Relaxed surfaces of VMg4O5 (P63/mmc)

Miller indices refer to the conventional cell with roughly a = 3.0 Å, c = 49.3 Å. A slab's termination, or an adsorbate's site, needn't be the most stable one. Unless it was free, the lattice is the bulk crystal's, which may come from another functional.

A (0001) slab (32 Mg, 40 O and 8 V atoms), relaxed in r2SCAN+U with the first 64 atoms held:
80
Lattice="2.9925 0 0 0 5.1304 0 0 0 62.4686" pbc="T T F"
O 0 0.015 12.305
O 1.496 2.58 12.305
Mg 0 1.723 13.518
Mg 1.496 4.288 13.518
O 1.496 0.865 14.731
O 0 3.43 14.731
Mg 0 0.008 15.945
Mg 1.496 2.573 15.945
O 0 1.715 17.158
O 1.496 4.28 17.158
Mg 1.496 0.858 18.371
Mg 0 3.423 18.371
O 0 0 19.584
O 1.496 2.565 19.584
Mg 0 1.708 20.797
Mg 1.496 4.273 20.797
O 1.496 0.85 22.011
O 0 3.415 22.011
Mg 1.496 2.558 23.224
Mg 0 5.123 23.224
O 0 1.7 24.437
O 1.496 4.265 24.437
Mg 1.496 0.843 25.65
Mg 0 3.408 25.65
O 1.496 2.55 26.863
O 0 5.115 26.863
Mg 0 1.693 28.077
Mg 1.496 4.258 28.077
O 1.496 0.835 29.263
O 0 3.401 29.263
V 1.496 2.556 30.58
V 0 5.121 30.58
O 0 1.728 31.888
O 1.496 4.294 31.888
V 1.496 2.556 33.196
V 0 5.121 33.196
O 1.496 0.835 34.513
O 0 3.401 34.513
Mg 0 1.693 35.7
Mg 1.496 4.258 35.7
O 1.496 2.55 36.913
O 0 5.115 36.913
Mg 1.496 0.843 38.127
Mg 0 3.408 38.127
O 0 1.7 39.34
O 1.496 4.265 39.34
Mg 1.496 2.558 40.553
Mg 0 5.123 40.553
O 1.496 0.85 41.766
O 0 3.415 41.766
Mg 0 1.708 42.979
Mg 1.496 4.273 42.979
O 0 0 44.192
O 1.496 2.565 44.192
Mg 1.496 0.858 45.406
Mg 0 3.423 45.406
O 0 1.715 46.619
O 1.496 4.28 46.619
Mg 0 0.008 47.832
Mg 1.496 2.573 47.832
O 1.496 0.865 49.045
O 0 3.43 49.045
Mg 0 1.723 50.258
Mg 1.496 4.288 50.258
O 1.496 0.824 7.7
O 0 3.39 7.7
V 0 0.013 8.514
V 1.496 2.578 8.514
O 0 1.732 9.905
O 1.496 4.297 9.905
Mg 1.496 0.873 11.09
Mg 0 3.438 11.09
O 0 0.015 51.471
O 1.496 2.58 51.471
Mg 1.496 0.871 52.685
Mg 0 3.437 52.685
O 0 1.726 53.87
O 1.496 4.291 53.87
V 0 0.033 55.206
V 1.496 2.598 55.206

A (0001) slab (32 Mg, 40 O and 8 V atoms, net moment 4 μB), relaxed in r2SCAN+U:
80
Lattice="2.9925 0 0 0 5.1304 0 0 0 63.7766" pbc="T T F"
O 0 3.318 7.66
V 1.496 2.585 8.504
V 0 0.045 8.601
O 0 1.757 9.901
O 1.496 4.265 9.901
Mg 1.496 0.868 11.085
Mg 0 3.438 11.086
O 0 0.016 12.297
O 1.496 2.577 12.303
Mg 0 1.722 13.513
Mg 1.496 4.286 13.513
O 1.496 0.864 14.726
O 0 3.43 14.726
Mg 0 0.007 15.94
Mg 1.496 2.572 15.939
O 0 1.715 17.153
O 1.496 4.28 17.153
Mg 1.496 0.858 18.366
Mg 0 3.423 18.366
O 0 0.001 19.58
O 1.496 2.566 19.58
Mg 0 1.709 20.793
Mg 1.496 4.274 20.793
O 1.496 0.852 22.007
O 0 3.417 22.007
Mg 1.496 2.56 23.22
Mg 0 5.125 23.22
O 0 1.703 24.434
O 1.496 4.268 24.434
Mg 1.496 0.845 25.647
Mg 0 3.41 25.647
O 1.496 2.553 26.861
O 0 5.118 26.861
Mg 0 1.696 28.075
Mg 1.496 4.262 28.075
O 1.496 0.839 29.262
O 0 3.404 29.262
V 1.496 2.56 30.58
V 0 5.125 30.579
O 0 1.732 31.888
O 1.496 4.297 31.888
V 1.496 2.56 33.197
V 0 5.125 33.197
O 1.496 0.838 34.514
O 0 3.404 34.515
Mg 0 1.696 35.702
Mg 1.496 4.261 35.702
O 1.496 2.553 36.916
O 0 5.118 36.916
Mg 1.496 0.845 38.13
Mg 0 3.41 38.129
O 0 1.703 39.343
O 1.496 4.268 39.343
Mg 1.496 2.56 40.557
Mg 0 5.125 40.557
O 1.496 0.852 41.77
O 0 3.417 41.77
Mg 0 1.709 42.984
Mg 1.496 4.274 42.984
O 0 0.001 44.197
O 1.496 2.566 44.197
Mg 1.496 0.858 45.41
Mg 0 3.423 45.41
O 0 1.715 46.623
O 1.496 4.28 46.624
Mg 0 0.007 47.837
Mg 1.496 2.572 47.837
O 1.496 0.865 49.05
O 0 3.429 49.05
Mg 0 1.721 50.263
Mg 1.496 4.288 50.264
O 0 0.012 51.473
O 1.496 2.581 51.48
Mg 1.496 0.873 52.691
Mg 0 3.433 52.691
O 0 1.699 53.876
O 1.496 4.323 53.875
V 1.496 2.61 55.176
V 0 0.02 55.272
O 1.496 0.752 56.116

A (10-10) slab (64 Mg, 80 O and 16 V atoms, net moment 0.9 μB), relaxed in r2SCAN+U:
160
Lattice="2.9925 0 0 0 49.2166 0 0 0 23.9996" pbc="T T F"
Mg 0 18.41 7.347
O 0 2.534 7.361
Mg 0 6.214 7.353
O 0 10.045 7.411
O 0 14.646 7.356
O 0 22.086 7.354
O 0 44.506 7.443
O 0 29.334 7.458
Mg 0 33.005 7.483
Mg 0 40.815 7.462
Mg 0 25.718 7.594
Mg 0 48.119 7.59
O 0 36.909 7.679
Mg 1.496 3.459 7.979
O 1.496 7.297 8.033
V 1.496 13.687 8.022
O 1.496 17.342 8.023
Mg 1.496 21.161 7.977
V 1.496 10.939 8.089
O 1.496 24.741 8.152
Mg 1.496 28.459 8.178
Mg 1.496 45.378 8.167
O 1.496 49.094 8.152
O 1.496 32.044 8.292
V 1.496 35.641 8.274
V 1.496 38.181 8.266
O 1.496 41.784 8.271
Mg 0 1.3 8.835
Mg 0 8.507 8.8
Mg 0 16.1 8.755
Mg 0 23.318 8.833
O 0 4.95 8.865
O 0 12.296 8.889
O 0 19.676 8.857
Mg 0 30.636 8.891
Mg 0 43.194 8.865
O 0 27.036 9.012
O 0 46.798 9.006
O 0 34.374 9.126
O 0 39.453 9.115
Mg 1.496 6.051 9.79
O 1.496 9.77 9.763
O 1.496 14.818 9.752
Mg 1.496 18.559 9.775
O 1.496 2.426 9.865
O 1.496 22.19 9.859
Mg 1.496 25.846 9.962
O 1.496 29.531 9.982
Mg 1.496 33.078 10.014
O 1.496 36.912 10.042
Mg 1.496 40.749 9.991
O 1.496 44.3 9.966
Mg 1.496 47.985 9.958
Mg 0 3.623 10.628
O 0 7.359 10.574
V 0 11.007 10.625
V 0 13.597 10.602
O 0 17.248 10.556
Mg 0 20.987 10.617
O 0 24.628 10.716
O 0 49.201 10.716
Mg 0 28.3 10.767
V 0 38.218 10.841
Mg 0 45.529 10.754
O 0 31.972 10.87
V 0 35.61 10.85
O 0 41.859 10.85
Mg 1.496 8.469 11.448
O 1.496 12.301 11.43
Mg 1.496 16.133 11.418
Mg 1.496 1.218 11.515
O 1.496 4.9 11.472
O 1.496 19.708 11.459
Mg 1.496 23.392 11.512
O 1.496 27.074 11.602
Mg 1.496 30.684 11.64
Mg 1.496 43.145 11.619
O 1.496 46.752 11.595
O 1.496 34.36 11.696
O 1.496 39.475 11.681
O 0 9.741 12.318
O 0 14.857 12.304
O 0 2.465 12.404
Mg 0 6.071 12.381
Mg 0 18.532 12.359
O 0 22.142 12.398
Mg 0 25.825 12.487
O 0 29.508 12.54
O 0 44.316 12.528
Mg 0 47.998 12.484
Mg 0 33.083 12.582
O 0 36.916 12.57
Mg 0 40.747 12.552
O 1.496 7.358 13.149
V 1.496 13.607 13.149
O 1.496 17.244 13.129
Mg 1.496 3.687 13.246
V 1.496 10.999 13.158
Mg 1.496 20.917 13.233
O 1.496 0.016 13.284
O 1.496 24.588 13.284
Mg 1.496 28.229 13.382
O 1.496 31.969 13.444
V 1.496 35.619 13.397
V 1.496 38.209 13.374
O 1.496 41.858 13.425
Mg 1.496 45.593 13.371
Mg 0 1.231 14.041
O 0 4.916 14.034
Mg 0 8.467 14.009
O 0 12.304 13.958
Mg 0 16.138 13.986
O 0 19.686 14.017
Mg 0 23.37 14.038
O 0 27.027 14.14
O 0 46.79 14.135
Mg 0 30.658 14.225
O 0 34.399 14.248
O 0 39.446 14.237
Mg 0 43.165 14.209
O 1.496 9.764 14.885
O 1.496 14.843 14.874
O 1.496 2.418 14.993
O 1.496 22.181 14.988
Mg 1.496 6.023 15.135
Mg 1.496 18.581 15.109
O 1.496 29.541 15.142
O 1.496 36.921 15.11
O 1.496 44.267 15.134
Mg 1.496 25.899 15.167
Mg 1.496 33.116 15.244
Mg 1.496 40.709 15.2
Mg 1.496 47.917 15.165
O 0 7.432 15.729
V 0 11.035 15.734
V 0 13.575 15.726
O 0 17.172 15.707
O 0 0.122 15.848
Mg 0 3.839 15.833
Mg 0 20.758 15.822
O 0 24.476 15.848
V 0 38.278 15.911
Mg 0 28.056 16.023
O 0 31.875 15.976
V 0 35.529 15.977
O 0 41.919 15.967
Mg 0 45.757 16.02
O 1.496 12.307 16.32
Mg 1.496 1.098 16.409
Mg 1.496 23.499 16.406
Mg 1.496 8.401 16.538
Mg 1.496 16.212 16.517
O 1.496 19.882 16.542
O 1.496 4.71 16.557
O 1.496 27.131 16.646
O 1.496 34.57 16.644
O 1.496 39.171 16.588
Mg 1.496 43.003 16.646
O 1.496 46.682 16.639
Mg 1.496 30.806 16.652
